Relaxed structures: P4/mbm Hf3Si2(100) on Fm-3m Al(111)

4 cells of Hf3Si2(100) on 15 of Al(111), with [012] along [3-41]; the film is strained by +0.7% and +0.3% in the plane and −0.1% along its normal. The learned potential PET-MAD placed the film on the substrate, for up to three pairs of terminations. DFT then relaxed up to 6 Å on each side of the interface, with the rest of the substrate held and the rest of the film rigid, and the same atoms of each slab alone.

The interface (90 Al, 48 Hf and 32 Si atoms), relaxed in r2SCAN+rVV10:
170
Lattice="-2.8127 9.7434 0 -9.8444 -2.4359 0 0 0 40.32" pbc="T T F"
Al -8.44 -1.633 6.925
Al -9.846 0.803 6.925
Al -7.034 0.803 6.925
Al -4.221 0.803 6.925
Al -1.408 0.803 6.925
Al -11.252 3.239 6.925
Al -8.44 3.239 6.925
Al -5.627 3.239 6.925
Al -2.814 3.239 6.925
Al -9.846 5.675 6.925
Al -7.034 5.675 6.925
Al -4.221 5.675 6.925
Al -8.44 8.111 6.925
Al -5.627 8.11 6.925
Al -2.814 8.11 6.925
Al -9.843 -0.816 9.243
Al -7.03 -0.816 9.243
Al -4.217 -0.816 9.243
Al -8.437 1.62 9.243
Al -5.624 1.62 9.243
Al -2.811 1.62 9.243
Al -9.843 4.056 9.243
Al -7.03 4.056 9.243
Al -4.217 4.056 9.243
Al -1.405 4.056 9.243
Al -11.249 6.492 9.243
Al -8.437 6.492 9.243
Al -5.624 6.492 9.243
Al -2.811 6.492 9.243
Al -4.217 8.927 9.243
Al -8.438 0 11.54
Al -5.625 0 11.54
Al -2.813 0 11.54
Al 0 0 11.54
Al -9.844 2.436 11.54
Al -7.032 2.436 11.54
Al -4.219 2.436 11.54
Al -1.406 2.436 11.54
Al -11.251 4.872 11.54
Al -8.438 4.872 11.54
Al -5.625 4.872 11.54
Al -2.813 4.872 11.54
Al -9.844 7.308 11.54
Al -7.032 7.308 11.54
Al -4.219 7.308 11.54
Al -8.438 -1.624 13.836
Al -9.844 0.812 13.836
Al -7.032 0.812 13.836
Al -4.219 0.812 13.836
Al -1.406 0.812 13.836
Al -11.251 3.248 13.836
Al -8.438 3.248 13.836
Al -5.625 3.248 13.836
Al -2.813 3.248 13.836
Al -9.844 5.684 13.836
Al -7.032 5.684 13.836
Al -4.219 5.684 13.836
Al -8.438 8.119 13.836
Al -5.625 8.12 13.836
Al -2.813 8.12 13.836
Al -4.433 -0.811 16.006
Al -5.512 1.793 16.049
Al -9.893 4.075 16.05
Al -8.266 1.57 16.101
Al -2.77 1.597 16.147
Al -6.917 4.208 16.073
Al -4.143 8.738 16.071
Al -7.186 -0.987 16.166
Al -1.454 4.117 16.21
Al -9.896 -0.76 16.363
Al -8.405 6.462 16.364
Al -11.299 6.398 16.487
Al -4.112 4.177 16.592
Al -5.583 6.494 17.014
Al -2.705 6.584 17.675
Al -3.032 -0.642 18.052
Al -6.138 0.353 18.119
Al -9.601 2.446 18.128
Al -6.877 2.998 18.37
Al -0.384 -0.041 18.519
Al -9.688 5.279 18.502
Al -3.628 2.034 18.611
Al -7.59 -1.829 19.196
Al -0.971 2.522 19.232
Al -7.15 5.882 19.273
Al -4.502 4.407 19.358
Al -4.666 7.159 19.711
Al -8.195 0.878 19.841
Al -4.978 -0.98 19.944
Al -1.614 5.176 19.869
Hf -11.845 5.513 20.393
Hf -2.387 0.132 20.536
Hf -8.672 3.638 20.524
Hf -5.596 1.836 20.554
Si -6.871 -0.463 21.501
Si -10.046 1.389 21.482
Si -3.404 5.705 21.459
Si -6.466 7.457 21.494
Hf -9.468 -1.301 21.582
Hf -2.817 3.009 21.599
Hf -9.089 6.603 21.575
Hf -5.971 4.8 21.772
Hf -4.538 -0.077 22.803
Hf -7.719 1.75 22.806
Hf -10.89 3.593 22.777
Hf -4.174 7.886 22.79
Si -1.916 0.86 23.105
Si -5.078 2.636 23.127
Si -8.28 4.479 23.12
Si -11.395 6.311 23.055
Hf -7.288 -1.184 24.019
Hf -10.464 0.665 24.016
Hf -3.77 4.922 24.007
Hf -6.949 6.752 24.021
Si -2.445 7.231 24.849
Si -2.79 -0.689 24.858
Si -5.963 1.133 24.871
Si -9.136 2.962 24.863
Hf -0.166 0.206 25.173
Hf -3.335 2.027 25.202
Hf -6.505 3.854 25.197
Hf -9.674 5.686 25.187
Hf -5.095 -1.016 26.276
Hf -8.259 0.811 26.276
Hf -1.579 5.074 26.276
Hf -4.744 6.901 26.276
Si -7.721 -1.908 26.622
Si -1.041 2.354 26.622
Si -4.205 4.181 26.622
Si -7.37 6.008 26.622
Hf -2.364 0.062 27.486
Hf -5.528 1.889 27.486
Hf -8.693 3.716 27.486
Hf -11.857 5.543 27.486
Si -6.854 -0.4 28.351
Si -10.018 1.426 28.351
Si -3.338 5.689 28.351
Si -6.502 7.516 28.351
Hf -9.487 -1.311 28.684
Hf -2.807 2.951 28.684
Hf -5.972 4.778 28.684
Hf -9.136 6.605 28.684
Hf -4.552 -0.07 29.761
Hf -7.716 1.757 29.761
Hf -10.88 3.584 29.761
Hf -4.2 7.846 29.761
Si -1.93 0.816 30.127
Si -5.094 2.643 30.127
Si -8.258 4.47 30.127
Si -11.423 6.297 30.127
Hf -7.29 -1.154 30.915
Hf -10.454 0.672 30.915
Hf -3.774 4.935 30.915
Hf -6.938 6.762 30.915
Si -2.801 -0.689 31.873
Si -5.965 1.138 31.873
Si -9.13 2.965 31.873
Si -2.449 7.227 31.873
Hf -0.158 0.233 32.2
Hf -3.323 2.06 32.2
Hf -6.487 3.887 32.2
Hf -9.651 5.714 32.2
Hf -5.157 -1.113 33.107
Hf -8.321 0.714 33.107
Hf -1.641 4.976 33.107
Hf -4.805 6.803 33.107
Si -7.673 -1.819 33.511
Si -0.992 2.443 33.511
Si -4.157 4.27 33.511
Si -7.321 6.097 33.511

The strained slab of P4/mbm Hf3Si2(100) alone (48 Hf and 32 Si atoms), relaxed in r2SCAN+rVV10:
80
Lattice="-2.8127 9.7434 0 -9.8444 -2.4359 0 0 0 25.92" pbc="T T F"
Hf -2.363 0.064 6.512
Hf -5.527 1.891 6.512
Hf -8.691 3.718 6.512
Hf -11.855 5.545 6.512
Si -6.847 -0.396 7.206
Si -10.011 1.431 7.206
Si -3.331 5.694 7.206
Si -6.495 7.521 7.206
Hf -9.469 -1.284 7.606
Hf -2.789 2.979 7.606
Hf -5.953 4.806 7.606
Hf -9.117 6.633 7.606
Hf -4.548 -0.068 8.677
Hf -7.712 1.759 8.677
Hf -10.876 3.586 8.677
Hf -4.196 7.849 8.677
Si -1.924 0.823 9.007
Si -5.088 2.65 9.007
Si -8.253 4.477 9.007
Si -11.417 6.304 9.007
Hf -7.285 -1.155 9.874
Hf -10.449 0.672 9.874
Hf -3.769 4.935 9.874
Hf -6.933 6.762 9.874
Si -2.799 -0.693 10.754
Si -5.963 1.134 10.754
Si -9.127 2.961 10.754
Si -2.447 7.224 10.754
Hf -0.166 0.215 11.085
Hf -3.33 2.042 11.085
Hf -6.494 3.868 11.085
Hf -9.659 5.695 11.085
Hf -5.093 -1.013 12.166
Hf -8.257 0.814 12.166
Hf -1.577 5.077 12.166
Hf -4.741 6.904 12.166
Si -7.719 -1.905 12.512
Si -1.039 2.357 12.512
Si -4.203 4.184 12.512
Si -7.367 6.011 12.512
Hf -2.362 0.065 13.376
Hf -5.526 1.892 13.376
Hf -8.69 3.719 13.376
Hf -11.854 5.546 13.376
Si -6.852 -0.397 14.241
Si -10.016 1.429 14.241
Si -3.336 5.692 14.241
Si -6.5 7.519 14.241
Hf -9.485 -1.308 14.574
Hf -2.805 2.954 14.574
Hf -5.969 4.781 14.574
Hf -9.133 6.608 14.574
Hf -4.55 -0.067 15.651
Hf -7.714 1.76 15.651
Hf -10.878 3.587 15.651
Hf -4.198 7.849 15.651
Si -1.928 0.819 16.017
Si -5.092 2.646 16.017
Si -8.256 4.473 16.017
Si -11.421 6.3 16.017
Hf -7.288 -1.151 16.805
Hf -10.452 0.675 16.805
Hf -3.772 4.938 16.805
Hf -6.936 6.765 16.805
Si -2.799 -0.686 17.763
Si -5.963 1.141 17.763
Si -9.127 2.968 17.763
Si -2.447 7.23 17.763
Hf -0.156 0.236 18.09
Hf -3.321 2.063 18.09
Hf -6.485 3.89 18.09
Hf -9.649 5.717 18.09
Hf -5.154 -1.11 18.997
Hf -8.319 0.717 18.997
Hf -1.638 4.979 18.997
Hf -4.803 6.806 18.997
Si -7.67 -1.816 19.4
Si -0.99 2.446 19.4
Si -4.154 4.273 19.4
Si -7.319 6.1 19.4

The interface (90 Al, 48 Hf and 32 Si atoms), relaxed in r2SCAN+rVV10:
170
Lattice="-2.8127 9.7434 0 -9.8444 -2.4359 0 0 0 40.32" pbc="T T F"
Al -8.44 -1.633 7.111
Al -9.846 0.803 7.111
Al -7.034 0.803 7.111
Al -4.221 0.803 7.111
Al -1.408 0.803 7.111
Al -11.252 3.239 7.111
Al -8.44 3.239 7.111
Al -5.627 3.239 7.111
Al -2.814 3.239 7.111
Al -9.846 5.675 7.111
Al -7.034 5.675 7.111
Al -4.221 5.675 7.111
Al -8.44 8.111 7.111
Al -5.627 8.11 7.111
Al -2.814 8.11 7.111
Al -9.843 -0.816 9.43
Al -7.03 -0.816 9.43
Al -4.217 -0.816 9.43
Al -8.437 1.62 9.43
Al -5.624 1.62 9.43
Al -2.811 1.62 9.43
Al -9.843 4.056 9.43
Al -7.03 4.056 9.43
Al -4.217 4.056 9.43
Al -1.405 4.056 9.43
Al -11.249 6.492 9.43
Al -8.437 6.492 9.43
Al -5.624 6.492 9.43
Al -2.811 6.492 9.43
Al -4.217 8.927 9.43
Al -8.438 0 11.726
Al -5.625 0 11.726
Al -2.813 0 11.726
Al 0 0 11.726
Al -9.844 2.436 11.726
Al -7.032 2.436 11.726
Al -4.219 2.436 11.726
Al -1.406 2.436 11.726
Al -11.251 4.872 11.726
Al -8.438 4.872 11.726
Al -5.625 4.872 11.726
Al -2.813 4.872 11.726
Al -9.844 7.308 11.726
Al -7.032 7.308 11.726
Al -4.219 7.308 11.726
Al -8.438 -1.624 14.022
Al -9.844 0.812 14.022
Al -7.032 0.812 14.022
Al -4.219 0.812 14.022
Al -1.406 0.812 14.022
Al -11.251 3.248 14.022
Al -8.438 3.248 14.022
Al -5.625 3.248 14.022
Al -2.813 3.248 14.022
Al -9.844 5.684 14.022
Al -7.032 5.684 14.022
Al -4.219 5.684 14.022
Al -8.438 8.119 14.022
Al -5.625 8.12 14.022
Al -2.813 8.12 14.022
Al -8.586 6.506 16.196
Al -5.544 6.452 16.248
Al -7.036 -0.761 16.32
Al -4.207 -0.798 16.284
Al -2.817 1.579 16.335
Al -8.41 1.696 16.325
Al -4.175 4.026 16.324
Al -1.379 4.022 16.276
Al -9.835 -0.827 16.352
Al -5.618 1.657 16.431
Al -9.919 4.094 16.356
Al -11.316 6.495 16.435
Al -2.808 6.504 16.378
Al -4.246 8.945 16.394
Al -7.116 4.128 16.734
Al -7.146 6.967 18.196
Al -8.629 0.218 18.576
Al -1.402 2.323 18.581
Al -2.542 4.718 18.571
Al -5.331 -0.114 18.677
Al -4.085 2.352 18.701
Al -9.255 3.02 18.673
Al -5.329 4.874 18.703
Al -9.852 7.451 18.659
Al -4.4 7.462 18.677
Al -0.004 0.001 18.751
Al -11.378 4.874 18.96
Al -2.722 0.058 19.108
Al -6.672 2.281 19.118
Al -8.242 5.122 19.963
Hf -10.346 1.555 20.744
Hf -6.767 7.712 20.735
Hf -7.115 -0.165 20.816
Hf -3.534 5.936 20.819
Si -9.685 -1.054 20.973
Si -3.082 3.25 20.961
Si -6.051 4.935 21.098
Si -9.513 6.932 21.099
Hf -4.382 0.945 21.59
Hf -3.989 8.838 21.621
Hf -7.654 2.805 21.757
Hf -10.579 4.506 21.764
Si -5.659 -1.334 22.732
Si -8.855 0.477 22.736
Si -2.152 4.731 22.746
Si -5.31 6.585 22.733
Hf -1.625 2.015 23.004
Hf -7.934 5.682 23.035
Hf -4.766 3.846 23.12
Hf -11.122 7.51 23.112
Hf -6.542 0.822 24.083
Hf -9.705 2.625 24.119
Hf -3.006 6.909 24.085
Hf -6.176 8.739 24.073
Si -0.78 -0.148 24.406
Si -3.921 1.66 24.404
Si -7.093 3.514 24.433
Si -10.239 5.333 24.433
Hf -9.291 -0.284 25.315
Hf -2.591 3.967 25.314
Hf -5.761 5.815 25.315
Hf -8.916 7.637 25.314
Si -4.788 0.184 26.162
Si -7.952 2.011 26.162
Si -11.116 3.838 26.162
Si -4.436 8.101 26.162
Hf -2.162 1.078 26.508
Hf -5.327 2.905 26.508
Hf -8.491 4.732 26.508
Hf -11.655 6.559 26.508
Hf -7.085 -0.141 27.578
Hf -10.249 1.686 27.578
Hf -3.569 5.949 27.578
Hf -6.733 7.776 27.578
Si -9.711 -1.033 27.924
Si -3.031 3.23 27.924
Si -6.195 5.056 27.924
Si -9.359 6.883 27.924
Hf -4.356 0.936 28.762
Hf -7.52 2.763 28.762
Hf -10.684 4.59 28.762
Hf -4.004 8.853 28.762
Si -5.68 -1.359 29.646
Si -8.844 0.468 29.646
Si -2.164 4.731 29.646
Si -5.328 6.558 29.646
Hf -1.612 2.033 30.004
Hf -4.776 3.86 30.004
Hf -7.941 5.687 30.004
Hf -11.105 7.514 30.004
Hf -6.53 0.821 31.014
Hf -9.694 2.648 31.014
Hf -3.014 6.911 31.014
Hf -6.178 8.738 31.014
Si -0.749 -0.124 31.364
Si -3.913 1.703 31.364
Si -7.077 3.53 31.364
Si -10.241 5.357 31.364
Hf -9.281 -0.285 32.317
Hf -2.601 3.978 32.317
Hf -5.765 5.805 32.317
Hf -8.929 7.632 32.317
Si -4.761 0.234 33.078
Si -7.925 2.061 33.078
Si -11.089 3.888 33.078
Si -4.409 8.151 33.078
Hf -2.179 1.053 33.316
Hf -5.344 2.88 33.316
Hf -8.508 4.707 33.316
Hf -11.672 6.534 33.316

The strained slab of P4/mbm Hf3Si2(100) alone (48 Hf and 32 Si atoms), relaxed in r2SCAN+rVV10:
80
Lattice="-2.8127 9.7434 0 -9.8444 -2.4359 0 0 0 25.6" pbc="T T F"
Hf -7.106 -0.192 6.491
Hf -10.255 1.659 6.507
Hf -3.591 5.897 6.491
Hf -6.739 7.748 6.507
Si -9.682 -0.978 6.741
Si -2.981 3.273 6.74
Si -6.167 5.112 6.741
Si -9.309 6.928 6.74
Hf -4.397 0.954 7.524
Hf -7.467 2.726 7.523
Hf -10.726 4.608 7.523
Hf -3.951 8.816 7.524
Si -5.665 -1.352 8.467
Si -8.829 0.475 8.467
Si -2.149 4.738 8.467
Si -5.314 6.565 8.467
Hf -1.616 2.008 8.798
Hf -4.774 3.845 8.803
Hf -7.945 5.662 8.797
Hf -11.102 7.499 8.803
Hf -6.538 0.789 9.848
Hf -9.698 2.625 9.838
Hf -3.023 6.879 9.848
Hf -6.182 8.715 9.838
Si -0.754 -0.155 10.187
Si -3.92 1.673 10.187
Si -7.082 3.498 10.187
Si -10.249 5.327 10.187
Hf -9.279 -0.298 11.066
Hf -2.594 3.962 11.066
Hf -5.763 5.792 11.066
Hf -8.922 7.616 11.066
Si -4.79 0.163 11.924
Si -7.954 1.99 11.924
Si -11.119 3.817 11.924
Si -4.438 8.08 11.924
Hf -2.165 1.057 12.27
Hf -5.329 2.884 12.27
Hf -8.493 4.711 12.27
Hf -11.657 6.538 12.27
Hf -7.087 -0.161 13.341
Hf -10.251 1.666 13.341
Hf -3.571 5.928 13.341
Hf -6.736 7.755 13.341
Si -9.713 -1.054 13.687
Si -3.033 3.209 13.687
Si -6.197 5.036 13.687
Si -9.362 6.863 13.687
Hf -4.358 0.915 14.524
Hf -7.522 2.742 14.524
Hf -10.687 4.569 14.524
Hf -4.006 8.832 14.524
Si -5.682 -1.38 15.408
Si -8.846 0.447 15.408
Si -2.166 4.71 15.408
Si -5.33 6.537 15.408
Hf -1.614 2.012 15.766
Hf -4.779 3.839 15.766
Hf -7.943 5.666 15.766
Hf -11.107 7.493 15.766
Hf -6.532 0.801 16.776
Hf -9.696 2.628 16.776
Hf -3.016 6.89 16.776
Hf -6.181 8.717 16.776
Si -0.751 -0.145 17.126
Si -3.915 1.682 17.126
Si -7.079 3.509 17.126
Si -10.244 5.336 17.126
Hf -9.283 -0.306 18.079
Hf -2.603 3.957 18.079
Hf -5.767 5.784 18.079
Hf -8.931 7.611 18.079
Si -4.763 0.213 18.84
Si -7.927 2.04 18.84
Si -11.091 3.867 18.84
Si -4.411 8.13 18.84
Hf -2.182 1.032 19.078
Hf -5.346 2.859 19.078
Hf -8.51 4.686 19.078
Hf -11.675 6.513 19.078

The interface (90 Al, 48 Hf and 32 Si atoms), relaxed in r2SCAN+rVV10:
170
Lattice="-2.8127 9.7434 0 -9.8444 -2.4359 0 0 0 40.32" pbc="T T F"
Al -8.44 -1.633 6.972
Al -9.846 0.803 6.972
Al -7.034 0.803 6.972
Al -4.221 0.803 6.972
Al -1.408 0.803 6.972
Al -11.252 3.239 6.972
Al -8.44 3.239 6.972
Al -5.627 3.239 6.972
Al -2.814 3.239 6.972
Al -9.846 5.675 6.972
Al -7.034 5.675 6.972
Al -4.221 5.675 6.972
Al -8.44 8.111 6.972
Al -5.627 8.11 6.972
Al -2.814 8.11 6.972
Al -9.843 -0.816 9.291
Al -7.03 -0.816 9.291
Al -4.217 -0.816 9.291
Al -8.437 1.62 9.291
Al -5.624 1.62 9.291
Al -2.811 1.62 9.291
Al -9.843 4.056 9.291
Al -7.03 4.056 9.291
Al -4.217 4.056 9.291
Al -1.405 4.056 9.291
Al -11.249 6.492 9.291
Al -8.437 6.492 9.291
Al -5.624 6.492 9.291
Al -2.811 6.492 9.291
Al -4.217 8.927 9.291
Al -8.438 0 11.587
Al -5.625 0 11.587
Al -2.813 0 11.587
Al 0 0 11.587
Al -9.844 2.436 11.587
Al -7.032 2.436 11.587
Al -4.219 2.436 11.587
Al -1.406 2.436 11.587
Al -11.251 4.872 11.587
Al -8.438 4.872 11.587
Al -5.625 4.872 11.587
Al -2.813 4.872 11.587
Al -9.844 7.308 11.587
Al -7.032 7.308 11.587
Al -4.219 7.308 11.587
Al -8.438 -1.624 13.884
Al -9.844 0.812 13.884
Al -7.032 0.812 13.884
Al -4.219 0.812 13.884
Al -1.406 0.812 13.884
Al -11.251 3.248 13.884
Al -8.438 3.248 13.884
Al -5.625 3.248 13.884
Al -2.813 3.248 13.884
Al -9.844 5.684 13.884
Al -7.032 5.684 13.884
Al -4.219 5.684 13.884
Al -8.438 8.119 13.884
Al -5.625 8.12 13.884
Al -2.813 8.12 13.884
Al -7.075 4.011 16.107
Al -4.174 3.996 16.105
Al -8.488 6.443 16.13
Al -5.64 6.508 16.116
Al -9.84 -0.797 16.215
Al -4.239 -0.815 16.223
Al -9.887 4.09 16.211
Al -1.343 4.083 16.207
Al -11.27 6.489 16.178
Al -4.302 8.904 16.199
Al -7.027 -0.779 16.264
Al -8.421 1.646 16.263
Al -5.629 1.634 16.317
Al -2.816 1.59 16.261
Al -2.834 6.51 16.293
Al -5.653 4.801 18.101
Al -7.139 7.17 18.335
Al -2.867 4.645 18.377
Al -2.943 9.425 18.38
Al -1.217 2.316 18.521
Al -8.537 4.886 18.537
Al -10.054 7.419 18.521
Al -5.254 -0.012 18.609
Al -8.257 0.229 18.612
Al -9.955 2.689 18.569
Al -4.215 2.401 18.667
Al -7.011 2.594 18.817
Al -4.289 7.072 18.811
Al -2.345 0.136 19.844
Al -11.3 5.294 19.836
Si -6.664 -0.636 20.527
Si -9.808 1.181 20.517
Si -3.016 5.611 20.591
Si -6.205 7.468 20.555
Hf -9.247 -1.483 20.786
Hf -5.683 4.634 20.819
Hf -2.563 2.933 20.924
Hf -8.768 6.525 20.881
Hf -7.429 1.667 21.807
Hf -3.884 7.797 21.833
Hf -4.343 -0.124 21.877
Hf -10.524 3.437 21.88
Si -4.838 2.547 22.24
Si -7.956 4.357 22.224
Si -1.658 0.755 22.263
Si -11.094 6.209 22.255
Hf -7.023 -1.253 23.079
Hf -10.155 0.554 23.077
Hf -3.516 4.852 23.091
Hf -6.625 6.649 23.07
Si -5.701 1.055 23.942
Si -8.82 2.86 23.938
Si -2.152 7.12 23.922
Si -5.344 8.959 23.921
Hf -9.736 -2.336 24.286
Hf -3.072 1.947 24.293
Hf -6.219 3.764 24.294
Hf -9.36 5.58 24.287
Hf -4.816 -1.105 25.334
Hf -7.978 0.717 25.342
Hf -11.131 2.544 25.337
Hf -4.453 6.821 25.339
Si -0.755 2.261 25.698
Si -3.919 4.088 25.698
Si -7.083 5.915 25.698
Si -10.248 7.742 25.698
Hf -2.078 -0.031 26.562
Hf -5.242 1.796 26.562
Hf -8.406 3.623 26.562
Hf -11.57 5.45 26.562
Si -6.568 -0.493 27.427
Si -9.732 1.334 27.427
Si -3.052 5.596 27.427
Si -6.216 7.423 27.427
Hf -9.193 -1.387 27.773
Hf -2.513 2.876 27.773
Hf -5.677 4.702 27.773
Hf -8.841 6.529 27.773
Hf -4.271 -0.17 28.824
Hf -7.435 1.657 28.824
Hf -10.599 3.484 28.824
Hf -3.919 7.746 28.824
Si -1.645 0.722 29.172
Si -4.809 2.549 29.172
Si -7.973 4.376 29.172
Si -11.137 6.203 29.172
Hf -7 -1.24 30.041
Hf -10.164 0.587 30.041
Hf -3.484 4.85 30.041
Hf -6.648 6.677 30.041
Si -5.68 1.042 30.902
Si -8.844 2.869 30.902
Si -2.164 7.132 30.902
Si -5.328 8.959 30.902
Hf -9.736 -2.328 31.249
Hf -3.056 1.935 31.249
Hf -6.22 3.762 31.249
Hf -9.384 5.589 31.249
Hf -4.803 -1.092 32.286
Hf -7.967 0.735 32.286
Hf -11.131 2.562 32.286
Hf -4.451 6.824 32.286
Si -0.737 2.297 32.671
Si -3.901 4.124 32.671
Si -7.065 5.951 32.671
Si -10.23 7.778 32.671
Hf -2.054 0.013 33.418
Hf -5.219 1.84 33.418
Hf -8.383 3.667 33.418
Hf -11.547 5.494 33.418

The strained slab of P4/mbm Hf3Si2(100) alone (48 Hf and 32 Si atoms), relaxed in r2SCAN+rVV10:
80
Lattice="-2.8127 9.7434 0 -9.8444 -2.4359 0 0 0 25.92" pbc="T T F"
Si -6.628 -0.606 6.456
Si -9.793 1.221 6.456
Si -3.112 5.484 6.456
Si -6.277 7.311 6.456
Hf -9.134 -1.292 6.921
Hf -2.454 2.971 6.921
Hf -5.618 4.798 6.921
Hf -8.782 6.625 6.921
Hf -4.323 -0.267 7.8
Hf -7.487 1.56 7.8
Hf -10.652 3.387 7.8
Hf -3.971 7.65 7.8
Si -1.661 0.691 8.152
Si -4.825 2.518 8.152
Si -7.989 4.345 8.152
Si -11.153 6.172 8.152
Hf -7.027 -1.295 9.099
Hf -10.191 0.532 9.099
Hf -3.511 4.794 9.099
Hf -6.675 6.621 9.099
Si -5.698 1.006 9.891
Si -8.862 2.833 9.891
Si -2.182 7.096 9.891
Si -5.346 8.923 9.891
Hf -9.756 -2.369 10.245
Hf -3.076 1.894 10.245
Hf -6.24 3.721 10.245
Hf -9.404 5.548 10.245
Hf -4.824 -1.132 11.322
Hf -7.988 0.695 11.322
Hf -11.152 2.521 11.322
Hf -4.472 6.784 11.322
Si -0.779 2.217 11.68
Si -3.943 4.044 11.68
Si -7.108 5.871 11.68
Si -10.272 7.698 11.68
Hf -2.102 -0.075 12.544
Hf -5.266 1.752 12.544
Hf -8.431 3.579 12.544
Hf -11.595 5.405 12.544
Si -6.592 -0.538 13.409
Si -9.756 1.289 13.409
Si -3.076 5.552 13.409
Si -6.24 7.379 13.409
Hf -9.217 -1.431 13.754
Hf -2.537 2.831 13.754
Hf -5.701 4.658 13.754
Hf -8.865 6.485 13.754
Hf -4.295 -0.214 14.806
Hf -7.459 1.612 14.806
Hf -10.624 3.439 14.806
Hf -3.943 7.702 14.806
Si -1.669 0.677 15.154
Si -4.833 2.504 15.154
Si -7.998 4.331 15.154
Si -11.162 6.158 15.154
Hf -7.024 -1.284 16.023
Hf -10.189 0.543 16.023
Hf -3.509 4.805 16.023
Hf -6.673 6.632 16.023
Si -5.704 0.998 16.884
Si -8.869 2.824 16.884
Si -2.189 7.087 16.884
Si -5.353 8.914 16.884
Hf -9.76 -2.372 17.231
Hf -3.08 1.89 17.231
Hf -6.245 3.717 17.231
Hf -9.409 5.544 17.231
Hf -4.827 -1.137 18.268
Hf -7.991 0.69 18.268
Hf -11.156 2.517 18.268
Hf -4.475 6.78 18.268
Si -0.761 2.253 18.653
Si -3.925 4.08 18.653
Si -7.09 5.907 18.653
Si -10.254 7.734 18.653
Hf -2.079 -0.031 19.4
Hf -5.243 1.796 19.4
Hf -8.408 3.623 19.4
Hf -11.572 5.45 19.4
